Relaxed structures from a DFT study of O at the Σ11 (113)[1-10] symmetric tilt grain boundary in fcc Al

They can include metastable forms and reference structures, such as a clean host or a free molecule. Learned potentials proposed many of the starting structures, and made any amorphous part.

A periodic cell (153 Al and 1 O atoms), relaxed in r2SCAN with the first 21 atoms held:
154
Lattice="9.8863 4.6841 0 0 9.3683 0 0 0 26.8784" pbc="T T T"
Al 2.118 2.366 0
Al 4.943 2.366 0
Al 0.706 7.05 0
Al 3.531 7.05 0
Al 6.355 7.05 0
Al 9.18 7.05 0
Al 7.768 11.734 0
Al 2.118 4.904 1.335
Al 4.943 4.904 1.335
Al 7.768 4.904 1.335
Al 0.706 9.588 1.335
Al 3.531 9.588 1.335
Al 6.355 9.588 1.335
Al 9.18 9.588 1.335
Al 2.118 4.904 25.543
Al 4.943 4.904 25.543
Al 7.768 4.904 25.543
Al 0.706 9.588 25.543
Al 3.531 9.588 25.543
Al 6.355 9.588 25.543
Al 9.18 9.588 25.543
Al 0.707 2.763 2.467
Al 3.533 2.767 2.464
Al 2.118 7.456 2.465
Al 4.941 7.45 2.466
Al 7.768 7.45 2.467
Al 6.357 12.137 2.464
Al 9.176 12.137 2.462
Al 0.702 5.329 3.716
Al 3.529 5.325 3.712
Al 6.354 5.325 3.716
Al 9.18 5.324 3.715
Al 2.118 10.012 3.716
Al 4.942 10.016 3.718
Al 7.765 10.016 3.712
Al 2.114 3.193 4.893
Al 4.941 3.19 4.895
Al 0.703 7.879 4.893
Al 3.531 7.88 4.894
Al 6.356 7.877 4.897
Al 9.181 7.876 4.894
Al 7.765 12.564 4.896
Al 0.711 1.062 6.12
Al 2.119 5.746 6.122
Al 4.943 5.743 6.123
Al 7.775 5.745 6.132
Al 3.523 10.433 6.131
Al 6.353 10.431 6.121
Al 9.181 10.433 6.126
Al 0.708 3.611 7.308
Al 3.522 3.609 7.308
Al 6.359 3.611 7.308
Al 2.122 8.3 7.309
Al 4.94 8.295 7.299
Al 7.767 8.302 7.302
Al 9.178 12.981 7.316
Al 0.709 6.173 8.537
Al 3.525 6.153 8.538
Al 6.348 6.16 8.525
Al 4.938 10.847 8.53
Al 7.77 10.842 8.542
Al 2.096 1.488 8.576
Al 9.194 6.177 8.551
Al 2.089 4.003 9.73
Al 4.929 4.022 9.705
Al 7.762 4.02 9.726
Al 0.723 8.728 9.722
Al 3.534 8.713 9.705
Al 6.352 8.719 9.709
Al 9.196 8.703 9.72
Al 7.807 6.62 10.934
Al 9.177 11.247 10.946
Al 6.328 11.268 10.949
Al 3.477 1.914 10.96
Al 2.132 6.584 10.951
Al 4.972 6.598 10.964
Al 6.325 4.434 12.074
Al 0.726 4.459 12.085
Al 3.537 4.472 12.091
O 9.103 6.116 12.108
Al 2.14 9.142 12.073
Al 4.928 9.162 12.088
Al 7.748 9.176 12.105
Al 9.253 13.7 12.112
Al 2.196 2.351 13.445
Al 0.726 6.965 13.437
Al 3.522 7.019 13.424
Al 6.299 7.055 13.447
Al 4.985 11.698 13.43
Al 7.796 11.697 13.431
Al 9.228 7.163 13.551
Al 6.397 4.493 14.749
Al 0.758 4.499 14.783
Al 3.564 4.482 14.764
Al 2.125 9.159 14.757
Al 4.962 9.17 14.767
Al 7.776 9.178 14.781
Al 9.208 4.398 14.851
Al 0.731 1.913 15.896
Al 3.551 1.927 15.901
Al 2.147 6.621 15.915
Al 4.961 6.616 15.909
Al 7.788 6.601 15.885
Al 6.371 11.312 15.903
Al 9.2 11.269 15.924
Al 4.964 4.048 17.147
Al 2.145 4.045 17.161
Al 7.777 4.047 17.172
Al 0.738 8.727 17.177
Al 3.555 8.733 17.154
Al 6.374 8.729 17.158
Al 9.201 8.717 17.158
Al 2.138 1.495 18.343
Al 0.726 6.177 18.345
Al 3.547 6.181 18.343
Al 6.372 6.184 18.337
Al 9.194 6.179 18.331
Al 4.963 10.864 18.34
Al 7.783 10.862 18.342
Al 0.72 3.62 19.567
Al 3.545 3.623 19.564
Al 6.365 3.621 19.57
Al 2.137 8.301 19.573
Al 4.958 8.308 19.565
Al 7.783 8.304 19.565
Al 9.192 12.989 19.568
Al 0.717 1.072 20.755
Al 2.131 5.749 20.758
Al 4.953 5.755 20.752
Al 7.777 5.753 20.753
Al 3.542 10.441 20.754
Al 6.366 10.432 20.757
Al 9.193 10.436 20.756
Al 2.125 3.195 21.981
Al 4.95 3.195 21.982
Al 0.713 7.878 21.986
Al 3.541 7.88 21.981
Al 6.363 7.879 21.982
Al 9.189 7.881 21.982
Al 7.776 12.563 21.981
Al 0.711 5.329 23.16
Al 3.533 5.328 23.159
Al 6.359 5.331 23.158
Al 9.184 5.332 23.161
Al 2.123 10.019 23.161
Al 4.949 10.013 23.159
Al 7.771 10.013 23.162
Al 0.711 2.77 24.414
Al 3.532 2.769 24.414
Al 2.122 7.452 24.416
Al 4.948 7.451 24.414
Al 7.769 7.452 24.413
Al 6.358 12.138 24.415
Al 9.183 12.137 24.419

A slab (154 Al and 1 O atoms), relaxed in r2SCAN with the first 21 atoms held:
155
Lattice="9.8863 4.6841 0 0 9.3683 0 0 0 38.39" pbc="T T F"
Al 2.116 4.889 18.475
Al 4.94 4.889 18.475
Al 7.765 4.889 18.475
Al 0.703 9.573 18.475
Al 3.528 9.573 18.475
Al 6.353 9.573 18.475
Al 9.177 9.573 18.475
Al 2.116 2.359 19.804
Al 4.94 2.359 19.804
Al 0.704 7.043 19.804
Al 3.528 7.043 19.804
Al 6.353 7.043 19.804
Al 9.177 7.043 19.804
Al 7.765 11.727 19.804
Al 2.116 4.893 21.148
Al 4.94 4.893 21.148
Al 7.765 4.893 21.148
Al 0.703 9.577 21.148
Al 3.528 9.577 21.148
Al 6.353 9.577 21.148
Al 9.177 9.577 21.148
Al 2.121 2.275 6.486
Al 0.708 6.959 6.488
Al 3.533 6.959 6.484
Al 6.356 6.96 6.481
Al 9.179 6.959 6.485
Al 4.944 11.643 6.484
Al 7.768 11.646 6.485
Al 0.709 4.416 7.556
Al 3.533 4.417 7.557
Al 6.358 4.417 7.557
Al 9.183 4.417 7.558
Al 2.123 9.102 7.56
Al 4.947 9.1 7.558
Al 7.771 9.101 7.557
Al 0.708 1.876 8.879
Al 3.533 1.876 8.879
Al 2.121 6.558 8.879
Al 4.945 6.559 8.876
Al 7.769 6.56 8.878
Al 6.357 11.244 8.877
Al 9.181 11.243 8.879
Al 2.128 4.029 10.023
Al 4.953 4.029 10.022
Al 7.778 4.028 10.023
Al 0.716 8.713 10.023
Al 3.542 8.713 10.023
Al 6.366 8.714 10.022
Al 9.19 8.713 10.022
Al 2.123 1.476 11.276
Al 0.711 6.16 11.276
Al 3.535 6.159 11.275
Al 6.359 6.16 11.276
Al 9.185 6.16 11.275
Al 4.949 10.844 11.276
Al 7.772 10.844 11.275
Al 0.709 3.613 12.464
Al 3.535 3.612 12.463
Al 6.358 3.612 12.463
Al 2.121 8.297 12.465
Al 4.947 8.296 12.463
Al 7.771 8.297 12.462
Al 9.183 12.982 12.463
Al 0.706 1.05 13.688
Al 2.119 5.733 13.686
Al 4.943 5.732 13.686
Al 7.767 5.734 13.687
Al 3.531 10.418 13.687
Al 6.356 10.417 13.685
Al 9.179 10.417 13.686
Al 2.114 3.173 14.893
Al 4.939 3.173 14.894
Al 0.701 7.857 14.894
Al 3.526 7.857 14.892
Al 6.35 7.857 14.893
Al 9.174 7.858 14.892
Al 7.763 12.542 14.893
Al 0.7 5.309 16.09
Al 3.525 5.309 16.089
Al 6.35 5.309 16.087
Al 9.174 5.308 16.088
Al 2.113 9.993 16.09
Al 4.937 9.993 16.089
Al 7.761 9.992 16.088
Al 0.702 2.751 17.33
Al 3.526 2.752 17.331
Al 2.114 7.437 17.331
Al 4.939 7.437 17.331
Al 7.762 7.437 17.331
Al 6.35 12.122 17.33
Al 9.173 12.121 17.331
Al 0.704 2.756 22.275
Al 3.528 2.755 22.276
Al 2.119 7.439 22.274
Al 4.945 7.44 22.276
Al 7.769 7.44 22.277
Al 6.353 12.124 22.275
Al 9.178 12.123 22.275
Al 0.707 5.32 23.535
Al 3.53 5.319 23.535
Al 6.357 5.318 23.539
Al 9.181 5.318 23.539
Al 2.12 10.004 23.539
Al 4.943 10.003 23.538
Al 7.767 10.001 23.534
Al 2.123 3.185 24.704
Al 4.946 3.186 24.705
Al 0.715 7.872 24.7
Al 3.538 7.87 24.699
Al 6.366 7.872 24.703
Al 9.19 7.869 24.707
Al 7.773 12.553 24.7
Al 0.719 1.073 25.97
Al 2.131 5.751 25.956
Al 4.956 5.753 25.956
Al 7.79 5.757 25.959
Al 3.538 10.443 25.959
Al 6.372 10.437 25.953
Al 9.194 10.433 25.953
Al 0.724 3.606 27.148
Al 3.543 3.615 27.136
Al 6.369 3.621 27.128
Al 2.14 8.303 27.106
Al 4.965 8.305 27.122
Al 7.792 8.299 27.132
Al 9.193 12.984 27.107
Al 2.127 1.487 28.442
Al 0.73 6.151 28.388
Al 3.547 6.176 28.387
Al 6.381 6.183 28.378
Al 9.221 6.17 28.44
Al 4.966 10.867 28.38
Al 7.797 10.862 28.39
Al 2.134 4.024 29.548
Al 4.953 4.04 29.524
Al 7.774 4.034 29.5
Al 0.728 8.657 29.454
Al 3.567 8.719 29.501
Al 6.39 8.726 29.524
Al 9.21 8.708 29.552
Al 3.606 1.903 30.825
Al 4.954 6.58 30.838
Al 7.748 6.585 30.824
Al 6.395 11.265 30.84
Al 2.139 6.586 30.881
Al 9.205 11.27 30.887
Al 0.734 1.897 31.036
Al 3.553 4.432 31.939
Al 6.344 4.444 31.945
Al 9.055 4.374 31.935
Al 0.731 4.46 31.944
Al 2.305 9.053 31.936
Al 5.009 9.126 31.948
Al 7.797 9.114 31.939
O 0.739 0.533 32.34

A slab (154 Al and 1 O atoms), relaxed in r2SCAN with the first 21 atoms held:
155
Lattice="9.8863 4.6841 0 0 9.3683 0 0 0 38.39" pbc="T T F"
Al 2.116 4.889 18.475
Al 4.94 4.889 18.475
Al 7.765 4.889 18.475
Al 0.703 9.573 18.475
Al 3.528 9.573 18.475
Al 6.353 9.573 18.475
Al 9.177 9.573 18.475
Al 2.116 2.359 19.804
Al 4.94 2.359 19.804
Al 0.704 7.043 19.804
Al 3.528 7.043 19.804
Al 6.353 7.043 19.804
Al 9.177 7.043 19.804
Al 7.765 11.727 19.804
Al 2.116 4.893 21.148
Al 4.94 4.893 21.148
Al 7.765 4.893 21.148
Al 0.703 9.577 21.148
Al 3.528 9.577 21.148
Al 6.353 9.577 21.148
Al 9.177 9.577 21.148
Al 0.716 6.855 6.386
Al 2.128 2.385 6.468
Al 3.572 6.88 6.496
Al 6.359 6.935 6.482
Al 9.177 7.065 6.474
O 0.706 8.664 6.518
Al 4.94 11.621 6.477
Al 7.728 11.561 6.496
Al 9.122 4.45 7.483
Al 2.177 9.134 7.484
Al 4.935 9.078 7.55
Al 0.708 4.436 7.613
Al 3.561 4.394 7.609
Al 6.367 4.393 7.553
Al 7.741 9.076 7.608
Al 0.708 1.872 8.862
Al 3.538 1.865 8.865
Al 7.767 6.545 8.868
Al 2.126 6.558 8.877
Al 4.95 6.552 8.884
Al 6.353 11.233 8.883
Al 9.174 11.239 8.875
Al 2.129 4.021 10.04
Al 4.954 4.02 10.037
Al 7.774 4.031 10.021
Al 0.714 8.725 9.994
Al 3.539 8.716 10.022
Al 6.36 8.708 10.036
Al 9.185 8.709 10.037
Al 2.123 1.479 11.27
Al 0.706 6.165 11.28
Al 3.531 6.162 11.275
Al 6.358 6.159 11.282
Al 9.186 6.165 11.271
Al 4.949 10.845 11.277
Al 7.777 10.849 11.271
Al 0.708 3.617 12.47
Al 3.536 3.615 12.466
Al 6.363 3.611 12.467
Al 2.118 8.298 12.456
Al 4.942 8.294 12.469
Al 7.769 8.298 12.468
Al 9.184 12.982 12.45
Al 0.707 1.05 13.679
Al 2.118 5.739 13.682
Al 4.943 5.732 13.687
Al 7.769 5.732 13.681
Al 3.529 10.417 13.686
Al 6.355 10.414 13.688
Al 9.179 10.419 13.685
Al 2.114 3.175 14.893
Al 4.939 3.171 14.894
Al 0.701 7.857 14.896
Al 3.527 7.858 14.892
Al 6.352 7.853 14.896
Al 9.176 7.858 14.895
Al 7.766 12.542 14.894
Al 0.701 5.308 16.089
Al 3.524 5.307 16.09
Al 6.351 5.307 16.088
Al 9.175 5.307 16.087
Al 2.115 9.994 16.087
Al 4.939 9.993 16.089
Al 7.763 9.993 16.089
Al 0.701 2.752 17.33
Al 3.526 2.752 17.332
Al 2.115 7.438 17.33
Al 4.937 7.439 17.327
Al 7.762 7.437 17.328
Al 6.351 12.121 17.33
Al 9.175 12.121 17.332
Al 0.705 2.755 22.276
Al 3.529 2.754 22.277
Al 2.118 7.439 22.276
Al 4.942 7.44 22.277
Al 7.767 7.439 22.277
Al 6.355 12.123 22.278
Al 9.179 12.122 22.276
Al 0.707 5.316 23.538
Al 3.53 5.316 23.539
Al 6.354 5.317 23.539
Al 9.18 5.317 23.538
Al 2.118 10 23.538
Al 4.944 10 23.537
Al 7.768 10.001 23.538
Al 2.125 3.185 24.705
Al 4.95 3.185 24.706
Al 0.714 7.87 24.703
Al 3.538 7.87 24.704
Al 6.363 7.87 24.706
Al 9.187 7.87 24.704
Al 7.775 12.554 24.704
Al 0.719 1.069 25.956
Al 2.132 5.752 25.957
Al 4.956 5.752 25.957
Al 7.781 5.753 25.957
Al 3.544 10.436 25.957
Al 6.369 10.437 25.957
Al 9.194 10.437 25.956
Al 0.723 3.617 27.13
Al 3.547 3.616 27.131
Al 6.372 3.616 27.129
Al 2.135 8.301 27.129
Al 4.959 8.301 27.129
Al 7.784 8.3 27.13
Al 9.197 12.985 27.128
Al 2.143 1.486 28.394
Al 0.73 6.17 28.393
Al 3.555 6.17 28.393
Al 6.38 6.169 28.392
Al 9.205 6.17 28.393
Al 4.967 10.854 28.393
Al 7.793 10.854 28.393
Al 2.14 4.018 29.533
Al 4.964 4.018 29.533
Al 7.79 4.018 29.532
Al 0.728 8.703 29.532
Al 3.552 8.703 29.531
Al 6.377 8.703 29.532
Al 9.202 8.702 29.532
Al 0.729 1.876 30.859
Al 3.554 1.876 30.857
Al 2.14 6.56 30.858
Al 4.966 6.559 30.855
Al 7.792 6.559 30.855
Al 6.379 11.243 30.857
Al 9.203 11.244 30.859
Al 0.731 4.417 31.933
Al 3.555 4.417 31.932
Al 6.381 4.416 31.93
Al 9.205 4.416 31.931
Al 2.145 9.102 31.931
Al 4.966 9.101 31.93
Al 7.794 9.101 31.93

A slab (153 Al and 1 O atoms), relaxed in r2SCAN with the first 21 atoms held:
154
Lattice="9.8863 4.6841 0 0 9.3683 0 0 0 38.39" pbc="T T F"
Al 2.116 4.889 18.475
Al 4.94 4.889 18.475
Al 7.765 4.889 18.475
Al 0.703 9.573 18.475
Al 3.528 9.573 18.475
Al 6.353 9.573 18.475
Al 9.177 9.573 18.475
Al 2.116 2.359 19.804
Al 4.94 2.359 19.804
Al 0.704 7.043 19.804
Al 3.528 7.043 19.804
Al 6.353 7.043 19.804
Al 9.177 7.043 19.804
Al 7.765 11.727 19.804
Al 2.116 4.893 21.148
Al 4.94 4.893 21.148
Al 7.765 4.893 21.148
Al 0.703 9.577 21.148
Al 3.528 9.577 21.148
Al 6.353 9.577 21.148
Al 9.177 9.577 21.148
Al 2.121 2.264 6.484
Al 0.705 6.948 6.485
Al 3.531 6.947 6.481
Al 6.354 6.948 6.483
Al 9.179 6.947 6.484
Al 4.944 11.632 6.48
Al 7.769 11.631 6.482
Al 0.709 4.407 7.558
Al 3.533 4.407 7.554
Al 6.358 4.405 7.557
Al 9.181 4.405 7.556
Al 2.12 9.091 7.554
Al 4.944 9.091 7.555
Al 7.771 9.09 7.558
Al 0.707 1.865 8.877
Al 3.531 1.866 8.876
Al 2.119 6.55 8.877
Al 4.943 6.55 8.876
Al 7.768 6.55 8.876
Al 6.355 11.234 8.875
Al 9.18 11.235 8.877
Al 2.128 4.021 10.023
Al 4.952 4.02 10.021
Al 7.777 4.02 10.02
Al 0.715 8.705 10.022
Al 3.539 8.705 10.021
Al 6.364 8.703 10.022
Al 9.19 8.704 10.023
Al 2.122 1.468 11.275
Al 0.71 6.153 11.276
Al 3.534 6.153 11.274
Al 6.359 6.151 11.274
Al 9.183 6.152 11.275
Al 4.946 10.836 11.275
Al 7.771 10.838 11.274
Al 0.708 3.607 12.464
Al 3.533 3.607 12.462
Al 6.358 3.606 12.461
Al 2.121 8.292 12.463
Al 4.945 8.29 12.462
Al 7.77 8.29 12.461
Al 9.182 12.976 12.463
Al 0.706 1.044 13.688
Al 2.119 5.728 13.687
Al 4.943 5.728 13.684
Al 7.767 5.728 13.685
Al 3.529 10.413 13.687
Al 6.354 10.412 13.687
Al 9.179 10.413 13.686
Al 2.113 3.17 14.895
Al 4.938 3.168 14.893
Al 0.7 7.855 14.893
Al 3.527 7.852 14.892
Al 6.35 7.853 14.892
Al 9.173 7.855 14.895
Al 7.761 12.538 14.893
Al 0.698 5.307 16.09
Al 3.525 5.305 16.088
Al 6.349 5.305 16.087
Al 9.174 5.306 16.09
Al 2.111 9.99 16.09
Al 4.934 9.99 16.089
Al 7.761 9.99 16.087
Al 3.525 2.75 17.332
Al 0.7 2.753 17.333
Al 2.115 7.435 17.33
Al 4.94 7.436 17.332
Al 7.761 7.436 17.334
Al 6.349 12.12 17.333
Al 9.173 12.12 17.331
Al 0.706 2.756 22.287
Al 3.529 2.758 22.278
Al 2.117 7.441 22.278
Al 4.941 7.439 22.277
Al 7.77 7.439 22.281
Al 6.356 12.126 22.276
Al 9.181 12.126 22.276
Al 0.708 5.323 23.535
Al 3.529 5.322 23.537
Al 6.352 5.318 23.534
Al 9.182 5.323 23.535
Al 2.121 10.005 23.534
Al 4.948 10.005 23.535
Al 7.77 10.006 23.533
Al 2.125 3.199 24.717
Al 4.945 3.192 24.703
Al 0.715 7.875 24.713
Al 3.54 7.877 24.714
Al 6.366 7.877 24.707
Al 9.188 7.88 24.714
Al 7.775 12.555 24.703
Al 7.784 5.756 25.941
Al 6.367 10.443 25.949
Al 0.72 1.072 25.953
Al 2.13 5.768 25.962
Al 4.961 5.764 25.951
Al 3.541 10.447 25.954
Al 9.198 10.446 25.962
Al 0.721 3.626 27.145
Al 3.543 3.639 27.144
Al 6.383 3.616 27.118
Al 2.13 8.313 27.132
Al 4.948 8.308 27.126
Al 7.791 8.322 27.139
Al 9.206 12.992 27.134
Al 2.155 1.503 28.398
Al 0.727 6.158 28.422
Al 3.551 6.179 28.393
Al 6.387 6.18 28.359
Al 9.177 6.172 28.356
Al 4.963 10.868 28.381
Al 7.797 10.856 28.387
Al 4.995 4.041 29.513
Al 7.808 4.002 29.532
Al 0.725 8.708 29.531
Al 3.538 8.709 29.544
Al 6.379 8.721 29.505
Al 2.124 4.035 29.593
Al 9.226 8.684 29.616
Al 0.672 1.875 30.798
Al 5.068 6.595 30.769
Al 6.323 11.264 30.829
Al 3.572 1.974 30.94
Al 2.151 6.569 30.862
Al 7.849 6.56 30.88
Al 9.171 11.176 30.854
O 2.076 1.536 31.895
Al 6.427 4.426 31.929
Al 3.709 4.575 31.886
Al 4.936 9.076 31.911
Al 7.662 9.11 31.891
Al 9.189 13.682 31.927
Al 2.108 9.076 32.037

A slab (153 Al atoms), relaxed in r2SCAN with the first 21 atoms held:
153
Lattice="9.8863 4.6841 0 0 9.3683 0 0 0 38.39" pbc="T T F"
Al 2.116 4.889 18.475
Al 4.94 4.889 18.475
Al 7.765 4.889 18.475
Al 0.703 9.573 18.475
Al 3.528 9.573 18.475
Al 6.353 9.573 18.475
Al 9.177 9.573 18.475
Al 2.116 2.359 19.804
Al 4.94 2.359 19.804
Al 0.703 7.043 19.804
Al 3.528 7.043 19.804
Al 6.353 7.043 19.804
Al 9.177 7.043 19.804
Al 7.765 11.727 19.804
Al 2.116 4.893 21.148
Al 4.94 4.893 21.148
Al 7.765 4.893 21.148
Al 0.703 9.577 21.148
Al 3.528 9.577 21.148
Al 6.353 9.577 21.148
Al 9.177 9.577 21.148
Al 2.121 2.275 6.485
Al 0.706 6.96 6.485
Al 3.531 6.959 6.484
Al 6.355 6.961 6.483
Al 9.18 6.96 6.485
Al 4.944 11.644 6.48
Al 7.769 11.644 6.481
Al 0.71 4.417 7.56
Al 3.534 4.417 7.557
Al 6.359 4.417 7.558
Al 9.182 4.417 7.557
Al 2.12 9.102 7.557
Al 4.945 9.102 7.556
Al 7.771 9.102 7.556
Al 0.708 1.875 8.878
Al 3.532 1.875 8.877
Al 2.119 6.559 8.878
Al 4.944 6.56 8.877
Al 7.768 6.56 8.877
Al 6.356 11.244 8.876
Al 9.181 11.244 8.878
Al 2.128 4.029 10.024
Al 4.953 4.029 10.023
Al 7.777 4.03 10.022
Al 0.715 8.713 10.023
Al 3.54 8.713 10.022
Al 6.364 8.713 10.021
Al 9.189 8.713 10.023
Al 2.123 1.475 11.275
Al 0.711 6.16 11.276
Al 3.535 6.16 11.276
Al 6.36 6.16 11.275
Al 9.184 6.16 11.276
Al 4.947 10.843 11.275
Al 7.771 10.845 11.274
Al 0.709 3.613 12.465
Al 3.533 3.613 12.463
Al 6.358 3.612 12.463
Al 2.121 8.297 12.463
Al 4.946 8.296 12.462
Al 7.77 8.297 12.463
Al 9.182 12.982 12.463
Al 0.706 1.049 13.687
Al 2.119 5.734 13.687
Al 4.943 5.733 13.685
Al 7.767 5.733 13.685
Al 3.529 10.416 13.687
Al 6.354 10.417 13.687
Al 9.18 10.418 13.686
Al 2.113 3.173 14.894
Al 4.938 3.173 14.893
Al 0.7 7.858 14.892
Al 3.527 7.856 14.893
Al 6.35 7.857 14.893
Al 9.173 7.858 14.895
Al 7.761 12.542 14.893
Al 0.699 5.309 16.089
Al 3.525 5.308 16.088
Al 6.35 5.308 16.087
Al 9.174 5.31 16.09
Al 2.111 9.993 16.089
Al 4.935 9.993 16.089
Al 7.761 9.993 16.088
Al 0.7 2.754 17.331
Al 3.526 2.752 17.331
Al 2.114 7.436 17.329
Al 4.939 7.438 17.331
Al 7.761 7.438 17.332
Al 6.349 12.122 17.332
Al 9.174 12.12 17.329
Al 0.706 2.754 22.286
Al 3.528 2.757 22.277
Al 2.117 7.442 22.276
Al 4.942 7.441 22.277
Al 7.768 7.439 22.28
Al 6.355 12.127 22.279
Al 9.179 12.125 22.277
Al 0.706 5.32 23.537
Al 3.53 5.321 23.538
Al 6.352 5.319 23.537
Al 9.177 5.322 23.535
Al 2.12 10.005 23.537
Al 4.947 10.002 23.536
Al 7.771 10.007 23.536
Al 2.124 3.197 24.713
Al 4.946 3.191 24.706
Al 0.714 7.873 24.711
Al 3.538 7.871 24.707
Al 6.366 7.875 24.708
Al 9.188 7.88 24.711
Al 7.774 12.557 24.707
Al 0.718 1.073 25.949
Al 7.779 5.758 25.947
Al 3.543 10.444 25.947
Al 2.127 5.761 25.965
Al 4.956 5.759 25.95
Al 6.368 10.441 25.953
Al 9.195 10.443 25.964
Al 3.539 3.636 27.144
Al 6.38 3.618 27.119
Al 2.133 8.306 27.133
Al 4.951 8.301 27.123
Al 7.796 8.318 27.147
Al 9.202 12.991 27.129
Al 0.723 3.623 27.151
Al 2.154 1.491 28.374
Al 0.732 6.159 28.428
Al 3.549 6.179 28.397
Al 6.384 6.184 28.377
Al 9.187 6.178 28.375
Al 4.959 10.865 28.378
Al 7.796 10.863 28.396
Al 4.976 4.046 29.504
Al 7.806 4.022 29.535
Al 0.729 8.713 29.523
Al 3.537 8.705 29.535
Al 6.369 8.726 29.508
Al 2.115 4.018 29.615
Al 9.224 8.704 29.614
Al 0.728 1.86 30.781
Al 5.031 6.604 30.817
Al 6.318 11.289 30.819
Al 3.51 1.909 30.872
Al 2.161 6.544 30.872
Al 7.833 6.594 30.876
Al 9.188 11.227 30.874
Al 6.425 4.45 31.922
Al 9.225 4.422 31.937
Al 3.681 4.461 31.885
Al 2.125 9.108 31.94
Al 4.921 9.135 31.919
Al 7.666 9.147 31.888

A slab (154 Al and 1 O atoms), relaxed in r2SCAN with the first 21 atoms held:
155
Lattice="9.8863 4.6841 0 0 9.3683 0 0 0 38.39" pbc="T T F"
Al 2.116 4.889 18.475
Al 4.94 4.889 18.475
Al 7.765 4.889 18.475
Al 0.703 9.573 18.475
Al 3.528 9.573 18.475
Al 6.353 9.573 18.475
Al 9.177 9.573 18.475
Al 2.116 2.359 19.804
Al 4.94 2.359 19.804
Al 0.704 7.043 19.804
Al 3.528 7.043 19.804
Al 6.353 7.043 19.804
Al 9.177 7.043 19.804
Al 7.765 11.727 19.804
Al 2.116 4.893 21.148
Al 4.94 4.893 21.148
Al 7.765 4.893 21.148
Al 0.703 9.577 21.148
Al 3.528 9.577 21.148
Al 6.353 9.577 21.148
Al 9.177 9.577 21.148
O 0.714 2.244 5.356
Al 2.137 2.263 6.342
Al 9.178 6.954 6.341
Al 6.404 6.942 6.458
Al 0.71 6.963 6.499
Al 3.538 6.952 6.482
Al 4.905 11.623 6.454
Al 7.768 11.635 6.479
Al 3.509 4.401 7.545
Al 6.337 4.396 7.544
Al 4.971 9.081 7.55
Al 7.804 9.086 7.544
Al 9.164 4.41 7.586
Al 2.141 9.093 7.592
Al 0.713 4.446 7.66
Al 0.71 1.877 8.841
Al 3.525 1.869 8.858
Al 4.954 6.547 8.861
Al 2.13 6.564 8.893
Al 7.78 6.554 8.86
Al 6.353 11.231 8.86
Al 9.178 11.247 8.893
Al 2.139 4.024 10.04
Al 4.957 4.025 10.016
Al 7.77 4.028 10.023
Al 0.716 8.712 10.033
Al 3.548 8.71 10.023
Al 6.365 8.709 10.019
Al 9.184 8.707 10.042
Al 2.123 1.476 11.268
Al 0.713 6.165 11.285
Al 3.544 6.158 11.272
Al 6.369 6.162 11.258
Al 9.191 6.157 11.267
Al 4.945 10.847 11.26
Al 7.769 10.843 11.273
Al 0.71 3.613 12.466
Al 3.537 3.612 12.467
Al 6.355 3.613 12.459
Al 2.128 8.299 12.464
Al 4.954 8.298 12.457
Al 7.771 8.294 12.469
Al 9.18 12.982 12.466
Al 0.708 1.051 13.681
Al 2.12 5.734 13.687
Al 4.944 5.735 13.684
Al 7.767 5.734 13.68
Al 3.535 10.419 13.68
Al 6.356 10.419 13.686
Al 9.181 10.419 13.688
Al 2.116 3.174 14.893
Al 4.94 3.174 14.892
Al 0.703 7.861 14.896
Al 3.527 7.86 14.893
Al 6.352 7.858 14.893
Al 9.175 7.858 14.894
Al 7.763 12.543 14.895
Al 0.701 5.31 16.088
Al 3.524 5.309 16.087
Al 6.348 5.309 16.089
Al 9.173 5.31 16.087
Al 2.115 9.993 16.088
Al 4.939 9.995 16.089
Al 7.762 9.992 16.088
Al 0.7 2.754 17.331
Al 3.526 2.753 17.33
Al 2.115 7.436 17.328
Al 4.938 7.436 17.33
Al 7.763 7.438 17.33
Al 6.349 12.12 17.33
Al 9.174 12.121 17.329
Al 0.705 2.756 22.276
Al 3.529 2.756 22.276
Al 2.117 7.439 22.276
Al 4.941 7.439 22.276
Al 7.767 7.439 22.277
Al 6.355 12.123 22.277
Al 9.18 12.125 22.276
Al 0.707 5.319 23.538
Al 3.532 5.318 23.537
Al 6.356 5.319 23.537
Al 9.179 5.32 23.538
Al 2.119 10.003 23.536
Al 4.944 10.002 23.537
Al 7.768 10.003 23.538
Al 2.127 3.189 24.704
Al 4.951 3.189 24.705
Al 0.715 7.873 24.704
Al 3.538 7.872 24.704
Al 6.363 7.872 24.705
Al 9.188 7.873 24.705
Al 7.776 12.557 24.704
Al 0.72 1.072 25.956
Al 2.132 5.757 25.955
Al 4.957 5.756 25.956
Al 7.782 5.756 25.956
Al 3.545 10.441 25.956
Al 6.37 10.44 25.956
Al 9.193 10.441 25.956
Al 0.724 3.621 27.128
Al 3.548 3.621 27.128
Al 6.373 3.621 27.128
Al 2.137 8.304 27.129
Al 4.96 8.304 27.129
Al 7.785 8.306 27.129
Al 9.198 12.989 27.129
Al 2.144 1.491 28.391
Al 0.732 6.175 28.391
Al 3.556 6.175 28.392
Al 6.38 6.175 28.393
Al 9.205 6.175 28.392
Al 4.969 10.859 28.391
Al 7.794 10.859 28.392
Al 2.141 4.024 29.53
Al 4.966 4.024 29.53
Al 7.79 4.024 29.531
Al 0.729 8.708 29.531
Al 3.553 8.708 29.532
Al 6.378 8.707 29.533
Al 9.202 8.708 29.53
Al 0.731 1.881 30.855
Al 3.555 1.881 30.857
Al 2.142 6.566 30.856
Al 4.968 6.566 30.857
Al 7.793 6.566 30.858
Al 6.38 11.25 30.856
Al 9.204 11.25 30.855
Al 0.732 4.424 31.928
Al 3.556 4.423 31.929
Al 6.381 4.424 31.93
Al 9.206 4.423 31.93
Al 2.146 9.107 31.931
Al 4.97 9.108 31.933
Al 7.794 9.108 31.931
